Relaxed structures: P63mc BeO(11-20) on P-3m1 MgAl2C2(10-11)

3 cells of BeO(11-20) on 3 of MgAl2C2(10-11), with [1-10-1] along [2-1-1-3]; the film is strained by +4.7% and +2.0% in the plane and −1.2% along its normal. The learned potential PET-MAD placed the film on the substrate, for up to three pairs of terminations. DFT then relaxed up to 6 Å on each side of the interface, with the rest of the substrate held and the rest of the film rigid, and the same atoms of each slab alone.

The interface (42 Al, 72 Be, 42 C, 21 Mg and 72 O atoms), relaxed in r2SCAN+rVV10:
249
Lattice="1.6831 6.4559 0 -10.0986 0 0 0 0 48" pbc="T T F"
Al -6.735 2.27 7.441
Al -3.369 2.27 7.441
Al -0.003 2.27 7.441
C -8.417 3.175 7.882
C -5.051 3.175 7.882
C -1.684 3.175 7.882
Mg -6.73 5.127 8.018
Mg -3.364 5.127 8.018
Mg 0.002 5.127 8.018
C -6.734 0.401 8.255
C -3.368 0.401 8.255
C -0.001 0.401 8.255
Al -8.418 1.175 8.965
Al -5.052 1.175 8.965
Al -1.686 1.175 8.965
Al -8.416 3.653 9.842
Al -5.05 3.653 9.842
Al -1.683 3.653 9.842
C -6.732 4.504 10.521
C -3.366 4.504 10.521
C 0 4.504 10.521
Mg -8.417 6.33 10.727
Mg -5.051 6.33 10.727
Mg -1.684 6.33 10.727
C -8.415 1.69 10.898
C -5.049 1.69 10.898
C -1.683 1.69 10.898
Al -6.733 2.558 11.521
Al -3.367 2.558 11.521
Al 0 2.558 11.521
Al -6.732 4.968 12.478
Al -3.366 4.968 12.478
Al 0 4.968 12.478
C -8.415 5.821 13.136
C -5.049 5.821 13.136
C -1.683 5.821 13.136
Mg -8.415 1.19 13.301
Mg -5.049 1.19 13.301
Mg -1.683 1.19 13.301
C -6.732 3.015 13.467
C -3.366 3.015 13.467
C 0 3.015 13.467
Al -8.415 3.869 14.124
Al -5.049 3.869 14.124
Al -1.683 3.869 14.124
Al -8.415 6.285 15.079
Al -5.049 6.285 15.079
Al -1.683 6.285 15.079
C -8.415 0.682 15.737
C -5.049 0.682 15.737
C -1.683 0.682 15.737
Mg -6.732 2.507 15.902
Mg -3.366 2.507 15.902
Mg 0 2.507 15.902
C -8.415 4.332 16.068
C -5.049 4.332 16.068
C -1.683 4.332 16.068
Al -6.732 5.185 16.725
Al -3.366 5.185 16.725
Al 0 5.185 16.725
Al -8.415 1.145 17.681
Al -5.049 1.145 17.681
Al -1.683 1.145 17.681
C -6.732 1.998 18.338
C -3.366 1.998 18.338
C 0 1.998 18.338
Mg -8.415 3.823 18.503
Mg -5.049 3.823 18.503
Mg -1.683 3.823 18.503
C -6.732 5.648 18.669
C -3.366 5.648 18.669
C 0 5.648 18.669
Al 0.006 0.048 19.323
Al -6.738 0.067 19.327
Al -3.363 0.063 19.309
Al -3.392 2.443 20.302
Al -0.01 2.429 20.306
Al -6.705 2.463 20.31
C -8.419 3.309 20.902
C -1.713 3.288 20.941
C -5.031 3.347 20.985
Mg 0.018 5.091 21.035
Mg -3.358 5.218 20.995
Mg -6.747 5.158 21.116
C -3.402 0.501 21.247
C -6.693 0.542 21.281
C 0 0.505 21.28
Al -8.388 1.35 21.957
Al -1.729 1.272 21.972
Al -5.021 1.365 22.07
Al -1.696 3.901 22.796
Al -8.388 3.757 22.852
Al -4.977 3.998 22.865
C -6.73 4.78 23.47
C -0.036 4.448 23.556
Mg 1.512 6.167 23.657
C -3.319 4.58 23.762
Mg -6.864 0.154 23.902
C -1.666 1.445 23.95
C -8.237 1.971 23.878
C -5.003 1.832 24.064
Mg -1.653 6.179 24.06
Al 0.027 2.478 24.279
Al -3.248 2.673 24.385
Al -6.578 2.957 24.43
Be -1.684 1.361 25.892
Be -3.783 5.376 25.901
Be -4.481 1.372 25.957
Be -6.511 5.514 26
O -5.143 6.314 25.961
O -2.438 6.26 26.021
O -0.261 2.173 26.118
O -3.015 2.273 26.136
O -6.497 3.87 26.097
O 1.053 4.396 26.224
Be -0.322 3.755 26.298
Be -7.964 3.36 26.369
O -1.754 0.181 27.242
O -7.476 6.222 27.224
Be -6.757 0.984 27.254
Be -9.453 1.459 27.31
O -5.318 1.856 27.292
Be -5.508 3.51 27.332
O -4.042 4.375 27.277
Be 1.136 5.491 27.325
Be -1.573 5.844 27.294
O -7.981 2.171 27.375
Be -2.839 3.28 27.359
O -1.366 4.163 27.37
O -6.846 0.072 28.64
Be -1.693 1.126 28.628
Be -4.413 1.437 28.64
Be -3.933 5.391 28.621
Be -6.637 5.749 28.634
O -0.215 1.932 28.666
O -2.926 2.27 28.675
Be -7.863 3.237 28.725
Be -0.47 3.636 28.706
O -6.389 4.053 28.657
O 1.02 4.421 28.714
O -2.457 6.24 28.654
O -1.794 0.115 29.967
Be -6.736 1.083 29.971
Be -9.458 1.454 29.984
O -5.272 1.921 29.974
O -7.963 2.244 30.003
Be -2.819 3.25 29.99
Be -5.521 3.607 29.984
O -1.347 4.084 30
O -4.038 4.41 29.972
Be 1.114 5.413 29.994
Be -1.601 5.773 29.977
O -7.505 6.232 29.964
O -6.845 0.107 31.31
Be -1.689 1.1 31.31
Be -4.401 1.461 31.31
O -0.221 1.926 31.31
O -2.917 2.259 31.31
Be -7.86 3.252 31.31
Be -0.473 3.613 31.31
O -6.393 4.078 31.31
O 1.01 4.411 31.31
Be -3.933 5.404 31.31
Be -6.645 5.765 31.31
O -2.465 6.23 31.31
O -1.795 0.107 32.638
Be -6.738 1.1 32.638
Be -9.45 1.461 32.638
O -5.27 1.926 32.638
O -7.967 2.259 32.638
Be -2.811 3.252 32.638
Be -5.523 3.613 32.638
O -1.343 4.078 32.638
O -4.04 4.411 32.638
Be 1.116 5.404 32.638
Be -1.595 5.765 32.638
O -7.515 6.23 32.638
O -6.845 0.107 33.966
Be -1.689 1.1 33.967
Be -4.401 1.461 33.966
O -0.221 1.926 33.966
O -2.917 2.259 33.966
Be -7.86 3.252 33.967
Be -0.473 3.613 33.966
O -6.393 4.078 33.966
O 1.01 4.411 33.966
Be -3.933 5.404 33.967
Be -6.645 5.765 33.966
O -2.465 6.23 33.966
O -1.795 0.107 35.294
Be -6.738 1.1 35.295
Be -9.45 1.461 35.294
O -5.27 1.926 35.294
O -7.967 2.259 35.294
Be -2.811 3.252 35.295
Be -5.523 3.613 35.294
O -1.343 4.078 35.294
O -4.04 4.411 35.294
Be 1.116 5.404 35.295
Be -1.595 5.765 35.294
O -7.515 6.23 35.294
O -6.845 0.107 36.622
Be -1.689 1.1 36.623
Be -4.401 1.461 36.623
O -0.221 1.926 36.622
O -2.917 2.259 36.622
Be -7.86 3.252 36.623
Be -0.473 3.613 36.623
O -6.393 4.078 36.622
O 1.01 4.411 36.622
Be -3.933 5.404 36.623
Be -6.645 5.765 36.623
O -2.465 6.23 36.622
O -1.797 0.111 37.937
Be -6.74 1.106 37.921
Be -9.451 1.46 37.925
O -5.266 1.923 37.938
O -7.968 2.263 37.937
Be -2.812 3.258 37.921
Be -5.523 3.612 37.925
O -1.339 4.075 37.938
O -4.041 4.415 37.937
Be 1.115 5.41 37.921
Be -1.596 5.764 37.925
O -7.511 6.227 37.938
O -6.843 0.108 39.301
Be -1.707 1.113 39.327
Be -4.398 1.446 39.326
O -0.228 1.929 39.3
O -2.916 2.26 39.301
Be -7.878 3.265 39.327
Be -0.471 3.599 39.326
O -6.4 4.081 39.3
O 1.011 4.412 39.301
Be -3.951 5.417 39.327
Be -6.642 5.75 39.326
O -2.473 6.233 39.3
Be -9.265 1.341 40.357
Be -6.725 1.328 40.356
Be -5.338 3.493 40.357
Be -2.798 3.48 40.356
Be -1.41 5.645 40.357
Be 1.13 5.632 40.356
O -1.825 0.032 40.526
O -5.338 1.953 40.531
O -7.997 2.184 40.526
O -1.41 4.105 40.531
O -4.069 4.336 40.526
O -7.582 6.257 40.531

The strained slab of P63mc BeO(11-20) alone (72 Be and 72 O atoms), relaxed in r2SCAN+rVV10:
144
Lattice="1.6831 6.4559 0 -10.0986 0 0 0 0 28" pbc="T T F"
O -6.883 0.103 6.766
O -0.299 2.031 6.767
O -2.956 2.255 6.765
O -6.471 4.183 6.767
O 0.972 4.407 6.766
O -2.544 6.335 6.767
Be -4.226 1.417 6.933
Be -1.685 1.401 6.932
Be -7.856 3.553 6.932
Be -0.299 3.569 6.933
Be -6.47 5.721 6.933
Be -3.929 5.705 6.932
O -1.805 0.181 7.99
Be -6.768 1.183 7.961
Be -9.461 1.518 7.965
O -5.287 2.001 7.994
O -7.976 2.333 7.99
Be -2.841 3.335 7.961
Be -5.533 3.67 7.965
O -1.359 4.153 7.994
O -4.049 4.485 7.99
Be 1.086 5.487 7.961
Be -1.606 5.822 7.966
O -7.531 6.305 7.994
O -6.858 0.182 9.362
Be -1.703 1.174 9.375
Be -4.417 1.532 9.373
O -0.229 1.997 9.363
O -2.93 2.334 9.362
Be -7.875 3.327 9.375
Be -0.489 3.684 9.374
O -6.4 4.149 9.362
O 0.997 4.486 9.363
Be -3.947 5.479 9.375
Be -6.66 5.836 9.374
O -2.473 6.301 9.363
O -1.806 0.177 10.679
Be -6.754 1.17 10.676
Be -9.467 1.533 10.677
O -5.283 2.001 10.68
O -7.977 2.329 10.679
Be -2.827 3.322 10.676
Be -5.539 3.685 10.677
O -1.356 4.153 10.68
O -4.05 4.481 10.679
Be 1.101 5.474 10.676
Be -1.612 5.837 10.677
O -7.527 6.305 10.68
O -6.857 0.179 12.006
Be -1.701 1.173 12.007
Be -4.413 1.533 12.006
O -0.233 1.999 12.006
O -2.93 2.331 12.006
Be -7.872 3.325 12.007
Be -0.486 3.685 12.006
O -6.405 4.151 12.006
O 0.998 4.483 12.006
Be -3.945 5.477 12.007
Be -6.657 5.837 12.006
O -2.478 6.303 12.006
O -1.807 0.179 13.334
Be -6.75 1.173 13.335
Be -9.462 1.533 13.334
O -5.283 1.999 13.334
O -7.979 2.331 13.334
Be -2.823 3.325 13.335
Be -5.535 3.685 13.334
O -1.355 4.151 13.334
O -4.052 4.483 13.334
Be 1.104 5.477 13.335
Be -1.608 5.837 13.334
O -7.527 6.303 13.334
O -6.857 0.179 14.662
Be -1.701 1.173 14.663
Be -4.413 1.533 14.662
O -0.233 1.999 14.662
O -2.93 2.331 14.662
Be -7.872 3.325 14.663
Be -0.486 3.685 14.662
O -6.405 4.151 14.662
O 0.998 4.483 14.662
Be -3.945 5.477 14.663
Be -6.657 5.837 14.662
O -2.478 6.303 14.662
O -1.807 0.179 15.991
Be -6.75 1.173 15.991
Be -9.462 1.533 15.991
O -5.283 1.999 15.991
O -7.979 2.331 15.991
Be -2.823 3.325 15.991
Be -5.535 3.685 15.991
O -1.355 4.151 15.991
O -4.052 4.483 15.991
Be 1.104 5.477 15.991
Be -1.608 5.837 15.991
O -7.527 6.303 15.991
O -6.857 0.179 17.319
Be -1.701 1.173 17.319
Be -4.413 1.533 17.319
O -0.233 1.999 17.319
O -2.93 2.331 17.319
Be -7.872 3.325 17.319
Be -0.486 3.685 17.319
O -6.405 4.151 17.319
O 0.998 4.483 17.319
Be -3.945 5.477 17.319
Be -6.657 5.837 17.319
O -2.478 6.303 17.319
O -1.809 0.183 18.633
Be -6.752 1.179 18.617
Be -9.463 1.532 18.621
O -5.279 1.996 18.634
O -7.98 2.335 18.633
Be -2.825 3.331 18.617
Be -5.535 3.684 18.621
O -1.351 4.148 18.634
O -4.053 4.487 18.633
Be 1.103 5.483 18.617
Be -1.608 5.836 18.621
O -7.523 6.3 18.634
O -6.855 0.18 19.997
Be -1.719 1.186 20.023
Be -4.41 1.519 20.022
O -0.24 2.002 19.996
O -2.928 2.332 19.997
Be -7.89 3.338 20.023
Be -0.483 3.671 20.022
O -6.412 4.154 19.996
O 0.999 4.484 19.997
Be -3.963 5.49 20.023
Be -6.654 5.823 20.022
O -2.485 6.306 19.996
Be -9.277 1.414 21.054
Be -6.737 1.4 21.052
Be -5.35 3.566 21.054
Be -2.81 3.552 21.052
Be -1.423 5.718 21.054
Be 1.117 5.704 21.052
O -1.837 0.105 21.223
O -5.35 2.026 21.227
O -8.009 2.257 21.223
O -1.423 4.178 21.227
O -4.082 4.409 21.223
O -7.594 6.33 21.227
